Relaxed structures from a DFT study of SiI2CH3 adsorbed on Si-terminated tetragonal MoSi2(112)

They can include metastable forms and reference structures, such as a clean host or a free molecule. Learned potentials proposed many of the starting structures, and made any amorphous part.

A slab (CH3I2Mo24Si61), relaxed in rev-vdW-DF2 with the first 48 atoms held:
91
Lattice="12.8556 0 0 -3.222 9.6417 0 0 0 25" pbc="T T F"
Si 3.178 3.18 6
Si 9.606 3.18 6
Si -0.039 6.394 6
Si 6.389 6.394 6
Si 3.172 9.608 6
Si 9.6 9.608 6
Si 5.609 2.397 6.673
Si 12.036 2.397 6.673
Si 2.392 5.611 6.673
Si 8.82 5.611 6.673
Si -0.825 8.825 6.673
Si 5.603 8.825 6.673
Mo 1.581 1.583 7.321
Mo 8.009 1.583 7.321
Mo 4.793 4.797 7.321
Mo 11.22 4.797 7.321
Mo 1.576 8.011 7.321
Mo 8.004 8.011 7.321
Si 3.982 0.769 7.968
Si 10.41 0.769 7.968
Si 0.765 3.983 7.968
Si 7.193 3.983 7.968
Si 3.977 7.197 7.968
Si 10.404 7.197 7.968
Si 3.196 3.199 8.641
Si 9.624 3.199 8.641
Si -0.02 6.413 8.641
Si 6.407 6.413 8.641
Si 3.191 9.627 8.641
Si 9.619 9.627 8.641
Mo 5.597 2.385 9.289
Mo 12.024 2.385 9.289
Mo 2.38 5.599 9.289
Mo 8.808 5.599 9.289
Mo -0.836 8.813 9.289
Mo 5.591 8.813 9.289
Si 1.57 1.571 9.937
Si 7.997 1.571 9.937
Si 4.781 4.785 9.937
Si 11.209 4.785 9.937
Si 1.564 7.999 9.937
Si 7.992 7.999 9.937
Si 4 0.787 10.609
Si 10.428 0.787 10.609
Si 0.784 4.001 10.609
Si 7.212 4.001 10.609
Si 3.995 7.215 10.609
Si 10.423 7.215 10.609
Mo 3.19 3.192 11.265
Mo 9.616 3.189 11.263
Mo -0.028 6.403 11.263
Mo 6.41 6.401 11.257
Mo 3.18 9.624 11.261
Mo 9.612 9.618 11.262
Si 5.605 2.405 11.847
Si 12.032 2.403 11.848
Si 8.817 5.618 11.849
Si -0.825 8.831 11.846
Si 5.609 8.831 11.844
Si 2.396 5.614 11.854
Si 1.592 1.568 12.727
Si 8.016 1.566 12.725
Si 4.795 4.797 12.749
Si 11.228 4.783 12.731
Si 1.593 7.992 12.74
Si 8.012 7.997 12.732
Mo 4.019 7.229 13.133
Mo 4.023 0.811 13.174
Mo 10.449 0.805 13.175
Mo 0.8 4.015 13.164
Mo 7.23 4.017 13.167
Mo -2.406 7.233 13.171
Si 9.643 3.147 13.861
Si 3.198 3.167 13.856
Si 0.019 6.349 13.859
Si 6.416 6.36 13.87
Si 3.209 9.553 13.874
Si 9.639 9.571 13.86
Si -0.589 2.295 14.318
Si 5.823 2.29 14.315
Si 9.021 5.517 14.32
Si -0.59 8.714 14.314
Si 5.763 8.735 14.308
Si 2.609 5.52 14.421
Si 2.601 5.609 16.763
H 1.926 3.328 17.417
H 0.524 4.44 17.399
I 4.985 5.357 17.449
I 1.798 7.887 17.395
C 1.581 4.338 17.687
H 1.676 4.473 18.773

A slab (CH3I2Mo24Si61), relaxed in rev-vdW-DF2 with the first 48 atoms held:
91
Lattice="12.8556 0 0 -3.222 9.6417 0 0 0 25" pbc="T T F"
Si 3.178 3.18 6
Si 9.606 3.18 6
Si -0.039 6.394 6
Si 6.389 6.394 6
Si 3.172 9.608 6
Si 9.6 9.608 6
Si 5.609 2.397 6.673
Si 12.036 2.397 6.673
Si 2.392 5.611 6.673
Si 8.82 5.611 6.673
Si -0.825 8.825 6.673
Si 5.603 8.825 6.673
Mo 1.581 1.583 7.321
Mo 8.009 1.583 7.321
Mo 4.793 4.797 7.321
Mo 11.22 4.797 7.321
Mo 1.576 8.011 7.321
Mo 8.004 8.011 7.321
Si 3.982 0.769 7.968
Si 10.41 0.769 7.968
Si 0.765 3.983 7.968
Si 7.193 3.983 7.968
Si 3.977 7.197 7.968
Si 10.404 7.197 7.968
Si 3.196 3.199 8.641
Si 9.624 3.199 8.641
Si -0.02 6.413 8.641
Si 6.407 6.413 8.641
Si 3.191 9.627 8.641
Si 9.619 9.627 8.641
Mo 5.597 2.385 9.289
Mo 12.024 2.385 9.289
Mo 2.38 5.599 9.289
Mo 8.808 5.599 9.289
Mo -0.836 8.813 9.289
Mo 5.591 8.813 9.289
Si 1.57 1.571 9.937
Si 7.997 1.571 9.937
Si 4.781 4.785 9.937
Si 11.209 4.785 9.937
Si 1.564 7.999 9.937
Si 7.992 7.999 9.937
Si 4 0.787 10.609
Si 10.428 0.787 10.609
Si 0.784 4.001 10.609
Si 7.212 4.001 10.609
Si 3.995 7.215 10.609
Si 10.423 7.215 10.609
Mo 3.199 3.187 11.257
Mo 9.617 3.189 11.263
Mo -0.031 6.41 11.261
Mo 6.401 6.404 11.262
Mo 3.182 9.617 11.262
Mo 9.612 9.62 11.265
Si 5.606 2.404 11.849
Si 2.398 5.617 11.844
Si 8.819 5.617 11.846
Si -0.828 8.833 11.846
Si 5.599 8.831 11.848
Si 12.04 2.4 11.854
Si 1.584 1.583 12.75
Si 8.017 1.57 12.731
Si 4.8 4.783 12.732
Si 11.238 4.779 12.74
Si 1.583 7.994 12.724
Si 8.014 7.996 12.727
Mo 0.807 4.015 13.133
Mo 4.019 0.803 13.167
Mo 10.444 0.801 13.164
Mo 7.238 4.02 13.171
Mo -2.41 7.239 13.174
Mo 4.016 7.233 13.175
Si 3.205 3.146 13.87
Si 9.664 3.135 13.86
Si -0.002 6.339 13.874
Si 6.428 6.357 13.86
Si 3.21 9.575 13.861
Si 9.62 9.595 13.856
Si 5.81 2.304 14.32
Si 2.551 5.521 14.308
Si 9.054 5.5 14.314
Si -0.61 8.718 14.315
Si 5.833 8.723 14.317
Si -0.603 2.307 14.422
Si -0.611 2.405 16.764
H 11.543 0.133 17.425
H 10.154 1.262 17.404
I 1.771 2.128 17.447
I -1.388 4.693 17.389
C 11.21 1.148 17.692
H 11.306 1.285 18.778

A slab (CH3I2Mo24Si61), relaxed in rev-vdW-DF2 with the first 48 atoms held:
91
Lattice="12.8556 0 0 -3.222 9.6417 0 0 0 25" pbc="T T F"
Si 3.178 3.18 6
Si 9.606 3.18 6
Si -0.039 6.394 6
Si 6.389 6.394 6
Si 3.172 9.608 6
Si 9.6 9.608 6
Si 5.609 2.397 6.673
Si 12.036 2.397 6.673
Si 2.392 5.611 6.673
Si 8.82 5.611 6.673
Si -0.825 8.825 6.673
Si 5.603 8.825 6.673
Mo 1.581 1.583 7.321
Mo 8.009 1.583 7.321
Mo 4.793 4.797 7.321
Mo 11.22 4.797 7.321
Mo 1.576 8.011 7.321
Mo 8.004 8.011 7.321
Si 3.982 0.769 7.968
Si 10.41 0.769 7.968
Si 0.765 3.983 7.968
Si 7.193 3.983 7.968
Si 3.977 7.197 7.968
Si 10.404 7.197 7.968
Si 3.196 3.199 8.641
Si 9.624 3.199 8.641
Si -0.02 6.413 8.641
Si 6.407 6.413 8.641
Si 3.191 9.627 8.641
Si 9.619 9.627 8.641
Mo 5.597 2.385 9.289
Mo 12.024 2.385 9.289
Mo 2.38 5.599 9.289
Mo 8.808 5.599 9.289
Mo -0.836 8.813 9.289
Mo 5.591 8.813 9.289
Si 1.57 1.571 9.937
Si 7.997 1.571 9.937
Si 4.781 4.785 9.937
Si 11.209 4.785 9.937
Si 1.564 7.999 9.937
Si 7.992 7.999 9.937
Si 4 0.787 10.609
Si 10.428 0.787 10.609
Si 0.784 4.001 10.609
Si 7.212 4.001 10.609
Si 3.995 7.215 10.609
Si 10.423 7.215 10.609
Mo 3.191 3.189 11.262
Mo 9.615 3.189 11.263
Mo -0.027 6.405 11.266
Mo 6.41 6.401 11.257
Mo 3.18 9.623 11.26
Mo 9.613 9.617 11.264
Si 5.605 2.404 11.847
Si 12.031 2.405 11.845
Si 8.817 5.616 11.849
Si -0.823 8.83 11.849
Si 5.606 8.832 11.843
Si 2.396 5.614 11.859
Si 1.594 1.569 12.723
Si 8.017 1.567 12.729
Si 4.793 4.796 12.742
Si 11.229 4.785 12.734
Si 1.595 7.992 12.735
Si 8.014 7.996 12.726
Mo 4.018 7.228 13.137
Mo 4.024 0.809 13.175
Mo 10.451 0.806 13.175
Mo 0.803 4.016 13.156
Mo 7.229 4.018 13.166
Mo -2.409 7.233 13.17
Si 9.644 3.148 13.863
Si 3.192 3.152 13.859
Si 0.02 6.346 13.867
Si 6.413 6.352 13.873
Si 3.214 9.557 13.864
Si 9.64 9.57 13.863
Si -0.577 2.295 14.309
Si 5.82 2.293 14.317
Si 9.016 5.521 14.321
Si -0.609 8.723 14.319
Si 5.788 8.718 14.302
Si 2.637 5.483 14.431
Si 2.715 5.448 16.781
H 2.047 7.772 17.262
I 5.122 5.712 17.4
H 0.661 6.651 17.437
I 1.977 3.215 17.604
C 1.733 6.79 17.647
H 1.892 6.761 18.734

A slab (CH3I2Mo24Si61), relaxed in rev-vdW-DF2 with the first 48 atoms held:
91
Lattice="12.8556 0 0 -3.222 9.6417 0 0 0 25" pbc="T T F"
Si 3.178 3.18 6
Si 9.606 3.18 6
Si -0.039 6.394 6
Si 6.389 6.394 6
Si 3.172 9.608 6
Si 9.6 9.608 6
Si 5.609 2.397 6.673
Si 12.036 2.397 6.673
Si 2.392 5.611 6.673
Si 8.82 5.611 6.673
Si -0.825 8.825 6.673
Si 5.603 8.825 6.673
Mo 1.581 1.583 7.321
Mo 8.009 1.583 7.321
Mo 4.793 4.797 7.321
Mo 11.22 4.797 7.321
Mo 1.576 8.011 7.321
Mo 8.004 8.011 7.321
Si 3.982 0.769 7.968
Si 10.41 0.769 7.968
Si 0.765 3.983 7.968
Si 7.193 3.983 7.968
Si 3.977 7.197 7.968
Si 10.404 7.197 7.968
Si 3.196 3.199 8.641
Si 9.624 3.199 8.641
Si -0.02 6.413 8.641
Si 6.407 6.413 8.641
Si 3.191 9.627 8.641
Si 9.619 9.627 8.641
Mo 5.597 2.385 9.289
Mo 12.024 2.385 9.289
Mo 2.38 5.599 9.289
Mo 8.808 5.599 9.289
Mo -0.836 8.813 9.289
Mo 5.591 8.813 9.289
Si 1.57 1.571 9.937
Si 7.997 1.571 9.937
Si 4.781 4.785 9.937
Si 11.209 4.785 9.937
Si 1.564 7.999 9.937
Si 7.992 7.999 9.937
Si 4 0.787 10.609
Si 10.428 0.787 10.609
Si 0.784 4.001 10.609
Si 7.212 4.001 10.609
Si 3.995 7.215 10.609
Si 10.423 7.215 10.609
Mo 3.198 3.187 11.257
Mo 9.617 3.192 11.266
Mo -0.031 6.409 11.26
Mo 6.401 6.404 11.263
Mo 3.182 9.617 11.263
Mo 9.613 9.617 11.262
Si 5.606 2.402 11.849
Si 2.395 5.618 11.843
Si 8.821 5.616 11.849
Si -0.828 8.832 11.847
Si 5.598 8.833 11.845
Si 12.041 2.4 11.859
Si 1.582 1.582 12.742
Si 8.018 1.571 12.734
Si 4.802 4.782 12.726
Si 11.239 4.779 12.735
Si 1.584 7.995 12.729
Si 8.016 7.997 12.723
Mo 0.806 4.014 13.137
Mo 4.018 0.804 13.166
Mo 10.447 0.802 13.156
Mo 7.235 4.019 13.17
Mo -2.41 7.237 13.175
Mo 4.018 7.234 13.175
Si 3.201 3.138 13.873
Si 9.664 3.133 13.867
Si 0.003 6.343 13.864
Si 6.428 6.356 13.863
Si 3.211 9.577 13.863
Si 9.614 9.581 13.859
Si 5.803 2.308 14.321
Si 2.577 5.504 14.302
Si 9.035 5.509 14.319
Si -0.613 8.722 14.317
Si 5.845 8.723 14.309
Si -0.575 2.27 14.43
Si -0.494 2.24 16.781
H -1.128 4.575 17.257
I 1.917 2.478 17.394
H 10.324 3.475 17.433
I 11.597 0.019 17.612
C 11.398 3.597 17.643
H 11.556 3.569 18.73

A slab (CH3I2Mo24Si61), relaxed in rev-vdW-DF2 with the first 48 atoms held:
91
Lattice="12.8556 0 0 -3.222 9.6417 0 0 0 25" pbc="T T F"
Si 3.178 3.18 6
Si 9.606 3.18 6
Si -0.039 6.394 6
Si 6.389 6.394 6
Si 3.172 9.608 6
Si 9.6 9.608 6
Si 5.609 2.397 6.673
Si 12.036 2.397 6.673
Si 2.392 5.611 6.673
Si 8.82 5.611 6.673
Si -0.825 8.825 6.673
Si 5.603 8.825 6.673
Mo 1.581 1.583 7.321
Mo 8.009 1.583 7.321
Mo 4.793 4.797 7.321
Mo 11.22 4.797 7.321
Mo 1.576 8.011 7.321
Mo 8.004 8.011 7.321
Si 3.982 0.769 7.968
Si 10.41 0.769 7.968
Si 0.765 3.983 7.968
Si 7.193 3.983 7.968
Si 3.977 7.197 7.968
Si 10.404 7.197 7.968
Si 3.196 3.199 8.641
Si 9.624 3.199 8.641
Si -0.02 6.413 8.641
Si 6.407 6.413 8.641
Si 3.191 9.627 8.641
Si 9.619 9.627 8.641
Mo 5.597 2.385 9.289
Mo 12.024 2.385 9.289
Mo 2.38 5.599 9.289
Mo 8.808 5.599 9.289
Mo -0.836 8.813 9.289
Mo 5.591 8.813 9.289
Si 1.57 1.571 9.937
Si 7.997 1.571 9.937
Si 4.781 4.785 9.937
Si 11.209 4.785 9.937
Si 1.564 7.999 9.937
Si 7.992 7.999 9.937
Si 4 0.787 10.609
Si 10.428 0.787 10.609
Si 0.784 4.001 10.609
Si 7.212 4.001 10.609
Si 3.995 7.215 10.609
Si 10.423 7.215 10.609
Mo 3.197 3.187 11.257
Mo 9.616 3.189 11.259
Mo -0.03 6.408 11.261
Mo 6.402 6.404 11.263
Mo 3.181 9.617 11.264
Mo 9.613 9.619 11.261
Si 5.603 2.406 11.848
Si 2.397 5.617 11.845
Si 8.82 5.617 11.846
Si -0.828 8.832 11.848
Si 5.599 8.832 11.846
Si 12.041 2.4 11.856
Si 1.581 1.581 12.743
Si 8.021 1.569 12.724
Si 4.802 4.783 12.735
Si 11.237 4.775 12.739
Si 1.582 7.994 12.728
Si 8.018 7.995 12.723
Mo 0.806 4.014 13.145
Mo 4.017 0.804 13.172
Mo 10.448 0.804 13.157
Mo 7.24 4.021 13.171
Mo -2.408 7.237 13.173
Mo 4.018 7.235 13.174
Si 3.213 3.147 13.858
Si 9.663 3.127 13.863
Si 0 6.346 13.866
Si 6.432 6.353 13.865
Si 3.212 9.566 13.864
Si 9.613 9.58 13.863
Si 5.845 2.282 14.315
Si 2.563 5.519 14.308
Si 9.07 5.486 14.312
Si -0.62 8.724 14.318
Si 5.86 8.712 14.311
Si -0.602 2.278 14.424
Si -0.574 2.23 16.774
H 1.858 2.243 17.178
H 1.179 3.899 17.258
C 1.017 2.85 17.549
I 8.727 9.514 17.524
I 10.405 3.665 17.59
H 0.979 2.78 18.644
